Relaxed surfaces of PbLa8Ta3O21 (C2/m)

Miller indices refer to the conventional cell with roughly a = 17.2 Å, b = 11.2 Å, c = 10.8 Å, beta = 109.6°. A slab's termination, or an adsorbate's site, needn't be the most stable one. Unless it was free, the lattice is the bulk crystal's, which may come from another functional.

A (111) slab (32 La, 84 O, 4 Pb and 12 Ta atoms), relaxed in r2SCAN with the first 57 atoms held:
132
Lattice="10.25 0 0 3.1041 15.2938 0 0 0 28.1454" pbc="T T F"
O 8.83 1.314 11.748
O 5.711 6.228 11.835
O 2.935 6.41 11.843
O 6.855 14.238 11.832
La 8.184 6.552 12
La 2.408 11.634 12.031
O 1.273 1.047 12.054
La 3.731 1.425 12.06
Ta 7.188 2.435 12.101
Ta 8.725 10.056 12.143
O 6.153 0.787 12.243
Ta 4.246 4.934 12.197
O 2.339 9.08 12.151
Ta 5.798 12.581 12.197
Ta 11.554 7.433 12.293
La 4.761 8.443 12.334
O 7.219 8.821 12.34
Ta 13.121 15.105 12.251
La 10.558 3.315 12.394
La 9.188 13.528 12.362
O 5.557 3.457 12.55
O 2.781 3.639 12.559
O 9.912 8.553 12.646
O 4.741 10.923 12.561
O 4.154 13.603 12.66
O 11.642 13.808 12.702
O 10.412 5.813 12.796
O 7.789 2.648 13.945
O 8.822 10.645 14.008
O 4.298 5.365 14.137
O 6.259 12.65 14.141
O 10.009 0.188 14.233
O 3.522 1.19 14.321
O 1.619 7.471 14.312
O 7.814 6.537 14.428
O 12.474 11.39 14.378
O 10.764 3.592 14.694
O 5.247 8.527 14.719
O 9.399 13.716 14.681
La 6.485 4.558 14.925
La 10.954 9.703 14.882
La 5.156 14.76 14.891
La 10.223 5.824 15.331
La 11.733 13.551 15.284
Pb 5.73 0.74 15.355
La 2.831 3.223 15.427
Pb 7.282 8.387 15.355
La 4.341 10.95 15.38
La 9.408 2.014 15.82
La 3.61 7.071 15.829
La 8.079 12.216 15.786
O 5.165 3.059 16.03
O 9.317 8.247 15.992
O 3.799 13.182 16.017
O 2.09 5.384 16.333
O 6.75 10.237 16.283
O 7.938 0.291 16.39
O 6.441 4.493 8.097
O 10.909 9.485 8.147
O 10.192 5.606 8.211
O 7.033 8.397 8.155
O 11.533 13.426 8.182
O 5.602 0.574 8.293
O 4.908 14.872 8.307
O 3.322 6.903 8.412
O 7.818 12.057 8.434
O 9.476 1.642 8.499
La 9.288 7.792 8.483
La 3.433 13.081 8.633
La 5.078 2.779 8.682
La 5.694 6.633 8.983
La 8.596 4.086 9.057
La 10.161 11.648 9.065
La 7.233 14.199 9.109
La 7.704 0.124 9.225
Pb 2.556 8.955 9.191
Pb 1.105 1.323 9.316
La 1.897 5.439 9.41
La 6.625 10.323 9.403
O 3.184 1.541 9.721
O 2.42 11.258 9.719
O 7.957 6.296 9.792
O 6.848 2.426 10.141
O 0.777 3.384 10.054
O 4.834 8.826 10.069
O 9.409 13.746 10.119
O 8.759 9.669 10.205
O 4.165 4.506 10.277
O 5.34 12.465 10.293
O 11.009 7.314 10.448
O 13.096 14.538 10.406
O 8.335 4.051 11.67
O 10.245 11.333 11.746
O 7.467 11.572 11.798
O 1.408 1.328 16.523
O 8.392 4.381 16.471
O 2.682 9.287 16.478
O 10.412 11.626 16.548
O 7.085 14.397 16.619
O 5.874 6.128 16.68
O 4.148 11.039 17.827
O 2.981 2.979 17.889
O 10.311 3.209 17.973
O 4.608 8.066 17.988
Ta 8.661 4.228 18.272
La 5.238 3.108 18.377
Ta 5.812 6.589 18.437
La 9.692 8.256 18.388
Ta 10.337 11.764 18.374
La 3.939 13.329 18.355
O 9.066 13.344 18.414
Ta 7.31 14.398 18.435
Ta 1.413 1.674 18.535
Ta 2.954 9.278 18.483
O 7.724 2.537 18.586
O 9.784 5.794 18.611
La 7.768 0.119 18.658
O 10.157 0.425 18.742
La 1.933 5.009 18.731
O 1.858 7.673 18.689
La 6.195 10.186 18.682
O 11.751 13.095 18.707
O 5.34 0.653 18.839
O 7.212 7.909 18.838
O 11.511 10.288 18.836
O 8.861 10.576 18.764
O 2.586 0.084 18.888
O 6.359 12.769 18.88
O 7.026 5.065 18.966
O 4.369 5.434 19.027
O 4.04 9.62 19.936
O 1.56 2.788 19.995

A (10-1) slab (32 La, 84 O, 4 Pb and 12 Ta atoms), relaxed in r2SCAN with the first 62 atoms held:
132
Lattice="11.157 0 0 0 17.1213 0 0 0 29.2602" pbc="T T F"
O 1.447 14.717 12.115
O 9.71 14.717 12.115
O 5.578 6.487 12.243
O 1.394 11.62 12.44
O 9.763 11.62 12.44
La 3.034 7.34 12.694
La 8.123 7.34 12.694
O 1.395 2.82 12.931
O 9.762 2.82 12.931
O 4.075 4.284 13.004
O 7.082 4.284 13.004
La 2.525 16.592 13.074
La 8.632 16.592 13.074
O 4.197 9.381 13.411
O 6.96 9.381 13.411
O 0 0.346 13.498
O 4.105 12.481 13.516
O 7.052 12.481 13.516
La 0 5.165 13.743
Ta 5.578 5.224 13.819
La 0 13.739 13.844
Ta 5.578 13.741 13.791
O 4.069 1.024 13.886
O 7.088 1.024 13.886
O 0 9.771 13.984
O 4.227 15.177 14.221
O 6.93 15.177 14.221
La 2.53 10.808 14.466
La 8.627 10.808 14.466
O 1.339 7.161 14.57
O 9.818 7.161 14.57
O 4.24 6.5 14.69
O 6.917 6.5 14.69
La 3.048 2.853 14.794
La 8.109 2.853 14.794
O 1.352 15.605 15.039
O 9.805 15.605 15.039
O 5.578 3.889 15.277
Ta 0 8.437 15.442
O 1.51 12.636 15.374
O 9.647 12.636 15.374
La 5.578 17.043 15.416
La 5.578 8.496 15.517
Ta 0 17.041 15.47
O 1.473 1.18 15.744
O 9.684 1.18 15.744
O 1.381 4.28 15.849
O 9.776 4.28 15.849
O 5.578 13.314 15.763
La 3.054 14.19 16.186
La 8.103 14.19 16.186
O 1.503 9.377 16.256
O 9.654 9.377 16.256
O 4.183 10.841 16.329
O 6.974 10.841 16.329
La 2.545 6.321 16.566
La 8.612 6.321 16.566
O 4.185 2.04 16.82
O 6.972 2.04 16.82
O 0 7.174 17.017
O 4.131 16.065 17.145
O 7.026 16.065 17.145
O 1.496 11.149 8.113
O 9.661 11.149 8.113
Ta 0 12.017 8.889
La 5.578 3.643 8.954
O 1.316 13.419 9.629
O 9.841 13.419 9.629
O 4.271 5.423 9.723
O 6.886 5.423 9.723
La 2.532 9.722 9.732
La 8.625 9.722 9.732
O 4.124 2.611 10.225
O 7.033 2.611 10.225
O 0 10.658 10.185
O 4.141 8.049 10.291
O 7.016 8.049 10.291
Ta 5.578 6.723 10.359
La 0 15.314 10.43
O 0 3.006 10.559
O 4.055 11.055 10.798
O 7.102 11.055 10.798
La 2.328 3.871 11.021
La 8.829 3.871 11.021
O 1.386 0.446 11.202
O 9.771 0.446 11.202
La 3.053 13.132 11.362
La 8.104 13.132 11.362
O 1.504 9.015 11.68
O 9.653 9.015 11.68
Ta 0 1.617 11.904
O 5.578 14.015 11.853
Pb 5.578 2.128 12.013
O 1.614 5.707 12.104
O 9.543 5.707 12.104
Ta 0 10.243 12.113
Pb 5.578 10.496 12.215
Pb 0 3.165 17.045
Ta 5.578 3.418 17.147
O 3.965 7.953 17.157
O 7.192 7.953 17.157
Pb 0 11.533 17.248
Ta 5.578 12.043 17.356
O 0 16.767 17.407
O 4.075 4.645 17.58
O 7.082 4.645 17.58
La 2.526 0.529 17.898
La 8.631 0.529 17.898
O 4.193 13.215 18.058
O 6.964 13.215 18.058
La 3.251 9.789 18.239
La 7.906 9.789 18.239
O 1.523 2.606 18.462
O 9.634 2.606 18.462
O 5.578 10.655 18.701
La 5.578 15.468 18.831
Ta 0 6.937 18.901
O 1.438 5.611 18.969
O 9.719 5.611 18.969
O 1.455 11.049 19.035
O 9.702 11.049 19.035
O 5.578 3.003 19.075
La 3.047 3.939 19.529
La 8.11 3.939 19.529
O 1.308 8.237 19.537
O 9.849 8.237 19.537
O 4.262 0.241 19.631
O 6.895 0.241 19.631
La 0 10.018 20.306
Ta 5.578 1.643 20.371
O 4.083 2.512 21.147
O 7.074 2.512 21.147

A (111) slab (32 La, 84 O, 4 Pb and 12 Ta atoms), relaxed in r2SCAN with the first 57 atoms held:
132
Lattice="10.25 0 0 3.1041 15.2938 0 0 0 28.2699" pbc="T T F"
O 5.711 6.228 11.831
O 2.935 6.41 11.839
O 6.855 14.238 11.828
O 1.273 1.047 12.05
La 8.184 6.552 11.996
La 2.408 11.634 12.027
La 3.731 1.425 12.055
Ta 7.188 2.435 12.097
O 2.339 9.08 12.147
Ta 8.725 10.056 12.139
O 6.153 0.787 12.239
Ta 4.246 4.934 12.193
Ta 5.798 12.581 12.193
Ta 13.121 15.105 12.246
Ta 11.554 7.433 12.288
La 4.761 8.443 12.33
O 7.219 8.821 12.336
La 10.558 3.315 12.39
La 9.188 13.528 12.358
O 5.557 3.457 12.546
O 2.781 3.639 12.555
O 9.912 8.553 12.642
O 4.741 10.923 12.557
O 4.154 13.603 12.655
O 11.642 13.808 12.698
O 10.412 5.813 12.792
O 7.789 2.648 13.941
O 8.822 10.645 14.004
O 4.298 5.365 14.133
O 6.259 12.65 14.137
O 10.009 0.188 14.229
O 3.522 1.19 14.316
O 1.619 7.471 14.308
O 7.814 6.537 14.424
O 12.474 11.39 14.374
O 10.764 3.592 14.69
O 5.247 8.527 14.714
O 9.399 13.716 14.677
La 6.485 4.558 14.921
La 10.954 9.703 14.877
La 5.156 14.76 14.886
La 10.223 5.824 15.327
La 11.733 13.551 15.28
Pb 5.73 0.74 15.351
La 2.831 3.223 15.423
Pb 7.282 8.387 15.351
La 4.341 10.95 15.376
La 9.408 2.014 15.816
La 3.61 7.071 15.825
La 8.079 12.216 15.782
O 5.165 3.059 16.026
O 9.317 8.247 15.988
O 3.799 13.182 16.012
O 2.09 5.384 16.329
O 6.75 10.237 16.278
O 7.938 0.291 16.386
O 2.694 9.303 16.394
O 6.438 4.459 8.07
O 7.024 8.364 8.083
O 10.782 9.496 8.084
O 10.198 5.568 8.185
O 4.946 14.89 8.218
O 5.705 0.589 8.286
O 9.445 1.553 8.448
O 3.271 6.873 8.378
La 9.278 7.749 8.425
O 7.764 12.079 8.415
La 5.055 2.803 8.649
La 3.73 13.072 8.737
La 8.602 4.093 9.023
La 5.672 6.616 9.014
Pb 2.538 8.883 9.053
La 7.335 14.228 9.066
La 10.01 11.432 9.179
Pb 1.088 1.291 9.324
La 1.896 5.418 9.428
La 6.592 10.221 9.362
La 7.692 0.308 9.475
O 12.281 11.979 9.611
O 3.191 1.503 9.68
O 7.954 6.276 9.776
O 0.75 3.339 10.008
O 9.512 13.744 10.026
O 6.838 2.417 10.117
O 5.007 8.702 10.105
O 4.174 4.504 10.246
O 8.73 9.622 10.171
O 5.27 12.422 10.246
O 13.186 14.675 10.306
O 11.054 7.337 10.402
O 8.335 4.026 11.618
O 8.816 1.288 11.734
O 10.23 11.301 11.688
O 7.46 11.581 11.722
O 8.402 4.388 16.401
O 1.398 1.334 16.473
O 6.071 6.379 16.541
O 10.258 11.462 16.474
O 6.966 14.462 16.495
O 2.991 2.978 17.843
O 4.199 11.005 17.762
O 11.845 13.177 17.784
O 10.325 3.236 17.906
O 4.624 8.097 17.924
O 8.918 13.342 17.936
Ta 8.661 4.224 18.226
La 3.858 13.344 18.3
Ta 7.295 14.38 18.305
La 5.251 3.059 18.402
Ta 5.86 6.649 18.353
Ta 2.974 9.349 18.437
Ta 1.404 1.652 18.508
La 9.752 8.4 18.47
Ta 10.339 11.883 18.486
O 7.731 2.563 18.555
O 9.783 5.798 18.581
O 1.865 7.735 18.612
O 10.145 0.445 18.734
La 1.918 4.985 18.715
La 10.851 15.194 18.687
O 2.565 0.098 18.826
O 5.328 0.617 18.757
O 4.383 5.461 18.805
La 6.207 10.239 18.776
O 11.597 10.374 18.798
O 8.879 10.547 18.8
O 6.343 12.766 18.795
O 7.007 5.09 18.864
O 7.205 7.952 18.867
O 1.564 2.804 19.946
O 4.076 9.633 19.901
O 10.507 12.997 19.941

A (11-1) slab (32 La, 84 O, 4 Pb and 12 Ta atoms), relaxed in r2SCAN with the first 62 atoms held:
132
Lattice="10.25 0 0 1.2099 12.7205 0 0 0 31.461" pbc="T T F"
O 9.227 1.702 12.228
O 4.298 8.109 12.587
La 1.906 3.571 12.893
O 2.09 5.93 12.862
O 10.412 9.492 12.876
O 7.122 3.284 13.002
O 7.977 12.622 12.975
O 4.36 3.266 13.211
La 10.223 6.976 13.182
O 5.711 10.495 13.176
La 4.451 0.672 13.256
O 2.117 1.29 13.349
O 2.935 10.508 13.358
O 9.823 4.18 13.537
La 8.184 10.369 13.518
O 5.742 5.65 13.645
O 7.814 7.956 13.785
O 10.953 11.988 14
La 8.124 1.203 14.411
Ta 5.839 3.866 14.447
Ta 1.304 10.181 14.426
La 3.61 6.626 14.479
O 1.619 8.18 14.699
O 5.831 1.94 15.052
O 1.975 3.987 15.415
La 4.761 10.257 15.434
O 4.97 12.53 15.405
O 9.912 9.961 15.58
Pb 1.552 0.89 15.73
O 7.345 4.205 15.651
O 9.317 6.601 15.665
Pb 7.282 7.25 15.73
O 5.247 7.899 15.796
O 7.219 10.296 15.81
O 4.652 4.54 15.881
La 9.803 4.243 16.027
O 2.339 10.514 16.046
O 9.594 1.97 16.056
O 8.733 12.56 16.409
O 2.694 6.321 16.762
Ta 3.01 4.319 17.035
La 10.954 7.874 16.982
Ta 8.725 10.635 17.014
La 5.23 0.577 17.05
O 3.611 2.513 17.461
O 6.75 6.545 17.676
O 8.822 8.851 17.816
La 6.38 4.131 17.943
O 4.741 10.32 17.924
O 0.987 0.49 18.112
O 1.379 3.992 18.103
La 8.903 1.108 18.205
O 10.204 11.234 18.25
O 8.853 4.005 18.285
La 4.341 7.524 18.279
O 6.587 1.879 18.486
O 7.442 11.216 18.459
O 4.152 5.008 18.585
O 2.224 8.57 18.599
La 2.408 10.929 18.568
O 10.266 6.392 18.874
O 4.127 0.078 19.233
Pb 11.36 12.177 8.043
Pb 5.512 6.704 8.136
O 5.873 9.047 8.101
O 3.31 11.903 8.134
O 1.099 9.966 8.199
La 3.365 9.575 8.259
O 0.811 4.445 8.409
O 3.312 2.669 8.469
O 3.478 7.269 8.478
O 6.97 11.619 9.001
La 3.642 0.442 9.251
O 8.327 8.352 9.381
Ta 1.893 3.342 9.469
Ta 7.035 9.765 9.46
La 9.475 5.729 9.565
O 1.599 1.61 10.22
O 10.692 12.003 10.228
O 7.743 3.536 10.338
O 5.413 6.017 10.304
La 10.443 9.522 10.33
O 2.891 9.389 10.6
La 7.273 0.118 10.716
O 2.99 4.304 10.68
O 10.857 7.177 10.666
La 2.979 6.83 10.776
O 5.755 9.291 10.754
O 5.218 1.358 10.852
O 10.5 3.911 10.925
La 5.451 3.662 11.021
O 8.278 10.47 10.993
O 4.226 11.824 11.242
O 8.515 5.736 11.701
La 0.772 0.016 11.973
Ta 8.837 3.588 11.956
La 6.553 7.164 12.005
Ta 4.265 10.015 11.984
La 2.386 1.73 19.584
Ta 10.276 4.464 19.585
La 7.981 7.235 19.625
Ta 5.708 10.773 19.662
O 6.203 8.898 19.816
O 10.328 2.605 20.109
O 6.576 5.139 20.184
O 8.222 0.394 20.484
O 4.026 10.686 20.539
La 9.161 10.775 20.478
O 3.777 7.273 20.603
La 1.289 7.69 20.587
La 5.916 1.15 20.718
O 1.379 10.226 20.723
O 4.157 2.631 20.798
O 1.498 5.057 20.79
O 9.372 8.471 20.905
La 4.028 4.881 21.045
O 9.056 5.11 20.986
O 6.903 11.438 21.061
O 1.512 0.237 21.316
Ta 2.404 11.194 21.994
O 7.229 2.856 22.109
Ta 7.313 4.714 22.051
La 9.684 1.4 22.165
O 5.726 5.632 22.6
La 4.334 7.985 22.649
O 2.034 7.234 22.907
O 11.161 11.826 22.896
La 10.677 5.109 23.088
O 3.367 10.036 23.114
O 0.496 3.035 23.229
O 2.951 6.105 23.172
O 8.39 5.275 23.458

A (31-1) slab (48 La, 126 O, 6 Pb and 18 Ta atoms), relaxed in r2SCAN with the first 108 atoms held:
198
Lattice="12.7779 0 0 2.0657 15.4683 0 0 0 32.2636" pbc="T T F"
La 4.172 3.732 12.108
O 1.806 3.77 12.074
O 11.87 11.336 12.203
O 2.494 11.369 12.176
Ta 4.401 7.226 12.329
O 2.484 7.853 12.271
O 7.154 10.521 12.297
Ta 5.388 14.938 12.336
O 6.422 3.203 12.44
O 9.946 3.205 12.38
O 6.168 6.389 12.438
La 4.717 10.757 12.485
O 10.989 5.836 12.83
O 7.129 14.374 13.01
La 13.847 9.727 13.11
O 4.594 13.214 13.095
La 2.071 13.524 13.104
La 0.969 1.909 13.19
La 1.09 5.853 13.164
O 12.028 13.847 13.301
O 9.505 12.494 13.406
O 3.664 5.745 13.486
O 8.36 8.368 13.537
O 7.74 0.849 13.796
La 10.023 0.819 13.797
O 4.96 8.4 13.823
O 8.479 5.035 13.879
Ta 10.342 4.349 13.98
Ta 11.375 12.083 13.98
O 2.947 0.298 14.138
O 12.206 3.663 14.082
O 12.945 7.849 14.165
La 10.662 7.879 14.163
O 12.325 0.33 14.423
O 4.243 2.952 14.475
O 13.246 11.672 14.554
O 10.723 10.319 14.659
La 6.817 2.845 14.797
La 6.939 6.789 14.77
La 7.901 10.642 14.857
O 5.378 10.952 14.866
La 8.904 14.439 14.85
O 2.843 9.792 14.95
O 9.696 2.862 15.13
O 1.739 2.309 15.522
O 1.485 5.495 15.52
La 5.256 13.409 15.476
Ta 3.506 1.472 15.631
O 10.739 5.492 15.58
Ta 4.585 9.228 15.625
O 5.424 0.844 15.689
O 2.818 13.645 15.664
O 7.479 12.797 15.784
O 10.88 12.83 15.758
O 6.101 4.928 15.886
La 3.735 4.966 15.853
O 6.547 8.865 16.068
O 11.818 15.456 16.125
O 4.156 7.448 16.3
La 12.871 3.934 16.436
Pb 0 0 16.485
Pb 1.033 7.734 16.485
La 1.972 11.535 16.535
O 10.688 8.02 16.67
O 3.026 0.012 16.846
O 8.296 6.603 16.902
O 8.743 10.54 17.084
La 11.108 10.502 17.118
O 3.963 2.638 17.213
O 7.365 2.672 17.186
O 12.025 1.823 17.307
Ta 10.259 6.241 17.346
Ta 11.338 13.997 17.339
O 9.42 14.624 17.281
O 4.105 9.976 17.391
O 13.104 13.159 17.448
La 9.587 2.059 17.495
O 13.359 9.973 17.45
O 5.148 12.607 17.84
O 12 5.676 18.02
La 5.94 1.029 18.12
O 9.465 4.516 18.105
La 6.942 4.826 18.114
La 7.905 8.679 18.2
La 8.027 12.624 18.174
O 4.121 5.149 18.311
O 1.598 3.796 18.416
O 10.6 12.516 18.496
O 2.519 15.138 18.547
O 1.899 7.62 18.806
La 4.182 7.589 18.808
O 11.896 15.17 18.833
O 2.638 11.805 18.889
Ta 3.468 3.385 18.99
Ta 4.501 11.119 18.99
O 9.884 7.069 19.148
O 6.365 10.434 19.092
La 4.821 14.649 19.173
O 7.103 14.619 19.175
O 6.483 7.101 19.433
O 11.18 9.723 19.485
O 5.339 2.974 19.564
O 2.816 1.621 19.669
La 13.753 9.615 19.807
La 13.875 13.56 19.78
La 12.772 1.945 19.867
O 10.249 2.254 19.876
La 0.996 5.741 19.86
O 5.155 11.585 7.642
O 5.837 14.462 8.034
O 4.515 7.14 8.41
O 2.312 5.517 8.622
La 5.07 9.506 8.794
Ta 5.079 12.967 8.86
O 2.911 9.751 9.011
O 1.644 1.512 9.063
Ta 4.256 5.41 9.116
O 3.248 13.319 9.053
O 11.37 8.579 9.228
La 3.774 1.048 9.252
O 12.058 11.591 9.515
O 3.694 3.466 9.571
O 5.986 4.884 9.643
La 1.122 3.856 9.791
O 11.255 4.068 9.823
La 1.998 7.696 9.842
La 1.689 11.532 9.85
La 2.255 15.43 9.903
O 8.643 2.953 10.026
O 5.572 11.62 10.241
Ta 11.45 9.989 10.423
La 11.02 6.564 10.476
O 9.505 10.618 10.54
O 8.611 7.137 10.649
O 5.776 14.225 10.589
Ta 10.363 2.611 10.681
O 9.363 14.156 10.664
O 3.766 5.995 10.839
O 13.256 6.14 10.768
O 13.373 9.546 10.758
O 13.885 13.667 10.914
La 11.517 13.531 10.964
O 9.743 0.693 11.124
O 12.214 1.867 11.065
O 4.782 8.648 11.057
Pb 7.313 1.082 11.336
La 7.621 4.908 11.308
La 7.863 12.69 11.385
Pb 8.493 9.002 11.557
O 3.643 1.272 11.653
O 10.864 8.668 11.866
O 3.361 15.264 11.94
O 7.594 0.972 19.985
O 3.912 9.698 20.226
La 10.105 4.831 20.428
O 8.695 9.127 20.51
O 8.431 12.138 20.53
O 4.946 12.419 20.518
O 12.469 7.688 20.627
O 7.713 4.883 20.744
Ta 10.456 8.329 20.728
Ta 9.43 0.569 20.772
O 3.017 4.107 20.775
La 10.693 11.719 20.807
O 12.311 4.105 20.909
O 13.047 11.672 20.92
O 11.415 0.136 21.108
O 3.999 6.786 21.105
O 10.97 14.235 21.261
Pb 8.387 14.611 21.348
Pb 6.377 6.452 21.434
La 7.044 10.519 21.382
La 6.844 2.711 21.559
O 2.565 13.301 21.69
O 10.329 6.758 21.824
O 0.827 1.779 22.142
La 3.183 1.837 22.112
O 5.331 1.173 22.17
O 8.887 1.608 22.221
O 1.516 5.906 22.198
O 10.955 9.495 22.173
O 6.252 8.335 22.291
O 5.372 4.803 22.386
Ta 4.583 12.817 22.366
Ta 3.434 5.396 22.528
O 1.558 9.251 22.493
La 3.79 8.766 22.592
O 4.556 14.698 22.708
O 6.284 12.29 22.841
La 12.548 7.589 23.014
La 14.117 11.65 23.039
La 2.032 15.153 23.038
La 13.159 4.052 23.176
O 3.703 11.339 23.198
O 2.819 3.814 23.455
O 3.616 6.747 23.768
O 12.233 5.717 24.122
O 13.889 13.525 24.134
